Relaxed structures: Co(0001) on Ti-ended PbTiO3(100) (tetragonal perovskite structure)

The metal film is strained to fit the substrate, and the learned potential PET-MAD placed it. DFT then relaxed the substrate's upper half and the film's two nearest planes, with the rest of the film rigid.

The substrate's slab alone (18 O, 6 Pb and 6 Ti atoms), relaxed in r2SCAN+rVV10:
30
Lattice="0 4.215 0 -7.7487 0 0 0 0 28.5118" pbc="T T F"
O -5.811 2.619 5.501
O -1.937 2.619 5.501
Pb -3.878 3.999 5.5
Pb -0.003 3.999 5.5
O -5.81 0.454 7.339
O -1.935 0.454 7.339
Ti -5.812 2.232 7.343
Ti -1.937 2.232 7.343
O -3.874 2.63 7.377
O 0 2.63 7.377
O -5.812 2.609 9.332
O -1.937 2.609 9.332
Pb -3.874 4.192 9.332
Pb 0 4.192 9.332
Ti -5.811 2.259 11.228
Ti -1.937 2.259 11.228
O -5.811 0.498 11.259
O -1.937 0.498 11.259
O -3.874 2.619 11.263
O 0 2.619 11.263
O -5.811 2.589 13.215
O -1.937 2.589 13.215
Pb -3.874 0.068 13.357
Pb 0 0.068 13.357
Ti -5.811 2.282 15.017
Ti -1.937 2.282 15.017
O -5.811 0.527 15.071
O -1.937 0.527 15.071
O -3.874 2.6 15.217
O 0 2.6 15.217

The strained film alone (24 Co atoms), relaxed in r2SCAN+rVV10:
24
Lattice="0 4.215 0 -7.7487 0 0 0 0 28.5118" pbc="T T F"
Co -5.185 2.05 17.562
Co -2.603 2.05 17.562
Co -0.02 2.05 17.562
Co -6.477 4.158 17.562
Co -3.894 4.158 17.562
Co -1.311 4.158 17.562
Co -5.186 0.568 19.468
Co -2.603 0.568 19.468
Co -0.02 0.568 19.468
Co -6.477 2.676 19.468
Co -3.894 2.676 19.468
Co -1.311 2.676 19.468
Co -5.187 2.034 21.481
Co -2.604 2.034 21.481
Co -0.021 2.034 21.481
Co -6.479 4.141 21.481
Co -3.896 4.141 21.481
Co -1.313 4.141 21.481
Co -5.187 0.629 23.485
Co -2.604 0.629 23.485
Co -0.021 0.629 23.485
Co -6.479 2.736 23.485
Co -3.896 2.736 23.485
Co -1.313 2.736 23.485
